Relaxed point defects in WRh (P4/mmm)

Each is one defect in a periodic cell, named by the atoms that it adds and removes. Nearby atoms may have rearranged, and its site needn't be the most stable one. Unless it was free, the lattice is the bulk crystal's, which may come from another functional.

One W vacancy (Rh24W23), relaxed in r2SCAN:
47
Lattice="0 -5.4721 -7.8144 5.4721 8.2082 0 0 -16.4163 0" pbc="T T T"
W 0 -10.911 -7.813
W 2.746 -10.945 -7.809
W 2.726 -2.737 -7.809
Rh 1.366 -17.781 -5.868
Rh 1.364 -15.043 -5.872
Rh 1.361 -12.317 -5.868
Rh 4.1 -12.314 -5.851
Rh 1.365 -9.577 -5.867
Rh 4.107 -9.573 -5.868
Rh 1.372 -6.837 -5.858
Rh 4.109 -6.834 -5.872
Rh 1.372 -4.106 -5.851
Rh 4.111 -4.109 -5.868
Rh 4.107 -1.369 -5.867
Rh 4.101 1.372 -5.858
W 0 -16.413 -3.869
W 0 -13.672 -3.919
W 2.716 -13.69 -3.868
W 0 -10.944 -3.907
W 2.757 -10.944 -3.907
W 0 -8.217 -3.895
W 2.716 -8.199 -3.947
W 0 -5.476 -3.945
W 2.756 -5.482 -3.868
W 0 -2.736 -3.907
W 2.715 -2.736 -3.907
W 2.756 0.01 -3.947
Rh 1.372 -15.052 -1.956
Rh 4.1 -9.575 -1.964
Rh 4.101 -6.844 -1.956
Rh 1.372 -1.366 -1.964
Rh 1.365 -12.311 -1.947
Rh 1.361 -9.571 -1.947
Rh 1.364 -6.846 -1.943
Rh 1.366 -4.107 -1.946
Rh 4.107 -4.103 -1.947
Rh 4.111 -1.363 -1.947
Rh 4.109 1.362 -1.943
Rh 4.107 4.101 -1.946
W 0 -13.731 0
W 0 -10.977 -0.001
W 2.746 -10.944 -0.006
W 0 -8.208 0
W 2.779 -8.208 0
W 0 -2.685 0
W 2.726 -2.736 -0.006
W 2.694 0 0

One Rh vacancy (Rh23W24), relaxed in r2SCAN:
47
Lattice="0 -5.4721 -7.8144 5.4721 8.2082 0 0 -16.4163 0" pbc="T T T"
W 0.011 -19.164 -7.783
W 0.011 -5.461 -7.783
W 2.725 -5.461 -7.783
W 2.725 -2.748 -7.783
Rh 1.368 -17.791 -5.862
Rh 1.368 -15.048 -5.862
Rh 1.368 -12.312 -5.861
Rh 4.108 -12.312 -5.861
Rh 1.368 -9.577 -5.86
Rh 4.112 -9.583 -5.86
Rh 1.368 -6.833 -5.86
Rh 4.096 -6.834 -5.861
Rh 4.1 -4.104 -5.861
Rh 4.096 -1.374 -5.86
Rh 4.112 1.374 -5.861
W 0.001 -16.421 -3.908
W 2.737 -13.684 -3.906
W 2.737 -10.942 -3.901
W 2.737 -8.204 -3.902
W 0.011 -5.46 -3.939
W 2.725 -5.46 -3.939
W 5.471 -5.476 -3.906
W 0.011 -2.747 -3.939
W 2.725 -2.747 -3.939
W 5.471 -2.734 -3.901
W 2.735 -0.004 -3.908
W 5.471 0.004 -3.902
Rh 1.368 -15.048 -1.967
Rh 1.368 -9.576 -1.954
Rh 4.118 -9.576 -1.954
Rh 1.368 -6.831 -1.958
Rh 4.106 -6.834 -1.961
Rh 1.368 -1.368 -1.954
Rh 4.09 -1.368 -1.954
Rh 4.102 1.374 -1.961
Rh 1.368 -12.322 -1.949
Rh 1.368 -4.105 -1.94
Rh 4.102 -4.11 -1.946
Rh 4.106 4.098 -1.946
W 2.737 -10.948 -0.005
W 2.737 -8.21 -0.006
W 2.737 -5.468 -0.001
W 0.001 -2.732 0.001
W 2.735 -2.732 0.001
W 5.471 -2.74 -0.005
W 5.471 -0.002 -0.006
W 5.471 2.74 -0.001
